Relaxed structures from a DFT study of Sb on Si's site next to interstitial C in Si (Fd-3m)

They can include metastable forms, forms that only their symmetry keeps from distorting, and reference structures, such as a clean host or a free molecule. Many lattices were held, and may come from another functional. Learned potentials proposed many of the starting structures, and made any amorphous part.

A supercell with the defect (1 C, 1 Sb and 215 Si atoms, net moment 1 μB), relaxed in HSE06:
217
Lattice="16.3327 0 0 0 0 16.3327 0 -16.3327 0" pbc="T T T"
Si 0.671 -15.656 0.695
Si 6.138 -15.652 0.697
Si 11.548 -15.655 0.684
Si 3.407 -12.921 0.694
Si 8.877 -12.921 0.693
Si 14.278 -12.926 0.689
Si 0.676 -10.195 0.689
Si 6.139 -10.186 0.695
Si 11.568 -10.205 0.674
Si 3.404 -7.466 0.686
Si 8.848 -7.483 0.681
Si 14.287 -7.485 0.675
Si 0.671 -4.796 0.695
Si 6.125 -4.766 0.675
Si 11.565 -4.766 0.681
Si 3.402 -2.055 0.698
Si 14.268 -2.057 0.695
Si 8.849 -2.042 0.676
Si 4.77 -14.288 2.043
Si 10.212 -14.289 2.044
Si 15.641 -14.288 2.042
Si 2.038 -11.558 2.042
Si 7.505 -11.558 2.037
Si 12.918 -11.563 2.043
Si 4.772 -8.822 2.035
Si 10.209 -8.846 2.04
Si 15.646 -8.835 2.044
Si 2.04 -6.13 2.045
Si 7.486 -6.123 2.041
Si 12.929 -6.126 2.041
Si 4.768 -3.415 2.046
Si 10.206 -3.403 2.042
Si 15.641 -3.421 2.038
Si 2.038 -0.687 2.044
Si 7.498 -0.685 2.046
Si 12.904 -0.689 2.034
Si 8.865 -15.653 3.395
Si 14.261 -15.655 3.376
Si 3.4 -15.65 3.393
Si 0.674 -12.923 3.395
Si 6.141 -12.92 3.385
Si 11.552 -12.925 3.397
Si 3.405 -10.179 3.376
Si 8.853 -10.202 3.411
Si 14.282 -10.199 3.394
Si 0.675 -7.47 3.398
Si 6.128 -7.48 3.409
Si 11.568 -7.485 3.402
Si 3.403 -4.782 3.395
Si 8.846 -4.763 3.403
Si 14.285 -4.77 3.412
Si 0.67 -2.058 3.386
Si 6.134 -2.051 3.394
Si 11.563 -2.046 3.409
Si 2.038 -14.287 4.746
Si 7.513 -14.283 4.734
Si 12.9 -14.294 4.734
Si 15.641 -11.558 4.744
Si 4.779 -11.535 4.712
Si 2.045 -8.818 4.735
Si 2.034 -3.43 4.734
Si 4.769 -0.686 4.735
Si 15.618 -0.695 4.712
Si 10.208 -11.565 4.774
Si 7.49 -8.841 4.769
Si 12.928 -8.844 4.766
Si 4.763 -6.13 4.769
Si 10.207 -6.124 4.763
Si 15.649 -6.124 4.775
Si 7.487 -3.404 4.767
Si 12.925 -3.406 4.77
Si 10.213 -0.68 4.77
Si 0.624 -15.663 6.051
Si 6.161 -15.659 6.061
Si 11.573 -15.651 6.131
Si 3.414 -12.874 6.052
Si 8.844 -12.928 6.13
Si 14.245 -12.922 6.065
Si 0.672 -10.162 6.065
Si 6.123 -10.204 6.121
Si 11.572 -10.205 6.133
Si 3.402 -7.489 6.131
Si 8.85 -7.482 6.129
Si 14.288 -7.488 6.133
Si 0.679 -4.76 6.131
Si 6.127 -4.771 6.123
Si 11.565 -4.767 6.129
Si 3.409 -2.078 6.061
Si 8.854 -2.044 6.124
Si 14.288 -2.039 6.122
Si 4.836 -14.232 7.346
Si 1.987 -0.747 7.344
Si 15.592 -14.285 7.392
Si 2.038 -11.507 7.392
Si 10.21 -14.287 7.488
Si 7.476 -11.567 7.491
Si 12.939 -11.573 7.48
Si 4.759 -8.858 7.495
Si 15.656 -8.855 7.48
Si 10.209 -8.845 7.488
Si 2.038 -6.127 7.489
Si 7.486 -6.126 7.49
Si 12.928 -6.125 7.488
Si 4.749 -3.414 7.463
Si 10.21 -3.402 7.49
Si 15.652 -3.39 7.492
Si 7.496 -0.665 7.465
Si 12.943 -0.675 7.495
Si 3.123 -15.367 8.397
Si 0.759 -13.007 8.626
Si 8.848 -15.65 8.85
Si 14.311 -15.631 8.84
Si 6.103 -12.93 8.846
Si 11.578 -12.929 8.847
Si 14.363 -10.279 8.85
Si 3.383 -10.225 8.84
Si 8.846 -10.206 8.847
Si 0.679 -7.495 8.848
Si 6.124 -7.491 8.847
Si 8.849 -4.766 8.849
Si 14.29 -4.761 8.847
Si 6.139 -2.058 8.783
Si 0.685 -2.017 8.846
Si 11.575 -2.04 8.847
Si 11.591 -7.508 8.85
Si 3.401 -4.765 8.85
C 1.977 -14.233 9.13
Si 7.506 -14.257 10.2
Si 12.941 -14.291 10.207
Si 15.776 -11.692 10.165
Si 4.729 -11.592 10.218
Si 10.22 -11.559 10.204
Si 2.041 -8.857 10.208
Si 7.481 -8.853 10.213
Si 12.972 -8.89 10.193
Si 4.762 -6.129 10.207
Si 10.219 -6.136 10.205
Si 15.641 -6.137 10.204
Si 2.008 -3.423 10.2
Si 7.477 -3.394 10.206
Si 12.936 -3.398 10.213
Si 10.212 -0.678 10.207
Si 15.677 -0.646 10.219
Sb 4.534 -0.455 10.166
Si 2.263 -14.514 10.849
Si 11.575 -15.65 11.567
Si 8.862 -12.909 11.572
Si 14.326 -12.945 11.558
Si 0.695 -10.243 11.558
Si 6.11 -10.222 11.564
Si 11.587 -10.21 11.565
Si 3.4 -7.492 11.568
Si 8.849 -7.488 11.566
Si 14.292 -7.504 11.565
Si 0.659 -4.779 11.572
Si 6.119 -4.762 11.564
Si 11.57 -4.766 11.565
Si 8.844 -2.036 11.563
Si 14.306 -2.027 11.564
Si 6.187 -15.521 11.674
Si 3.271 -2.108 11.678
Si 0.593 -15.753 11.804
Si 3.501 -12.84 11.801
Si 10.213 -14.289 12.926
Si 7.487 -11.563 12.936
Si 12.953 -11.577 12.914
Si 15.66 -8.871 12.913
Si 4.763 -8.849 12.932
Si 10.218 -8.846 12.922
Si 2.039 -6.13 12.926
Si 7.488 -6.121 12.924
Si 12.928 -6.136 12.922
Si 4.767 -3.409 12.943
Si 10.204 -3.405 12.924
Si 15.645 -3.406 12.937
Si 7.49 -0.683 12.94
Si 12.932 -0.679 12.932
Si 15.596 -14.281 13.023
Si 2.032 -11.512 13.024
Si 4.823 -14.245 13.087
Si 1.994 -0.745 13.091
Si 3.407 -15.659 14.344
Si 14.251 -15.661 14.344
Si 8.853 -15.645 14.294
Si 0.674 -12.924 14.333
Si 11.581 -12.929 14.281
Si 3.412 -10.168 14.344
Si 8.855 -10.201 14.284
Si 14.294 -10.211 14.288
Si 0.679 -7.498 14.281
Si 6.128 -7.485 14.284
Si 11.569 -7.486 14.289
Si 3.394 -4.772 14.296
Si 8.846 -4.764 14.288
Si 14.283 -4.774 14.284
Si 6.118 -2.035 14.3
Si 11.567 -2.045 14.283
Si 6.19 -12.895 14.388
Si 0.643 -2.111 14.391
Si 10.217 -11.566 15.639
Si 7.493 -8.841 15.646
Si 12.931 -8.848 15.646
Si 4.767 -6.126 15.646
Si 15.649 -6.135 15.64
Si 7.487 -3.404 15.65
Si 12.922 -3.411 15.646
Si 10.207 -0.684 15.645
Si 2.039 -14.288 15.682
Si 7.526 -14.292 15.696
Si 12.904 -14.288 15.678
Si 15.642 -11.559 15.673
Si 4.774 -11.544 15.689
Si 2.039 -8.821 15.678
Si 10.208 -6.125 15.651
Si 2.042 -3.445 15.699
Si 4.771 -0.688 15.684
Si 15.626 -0.691 15.689
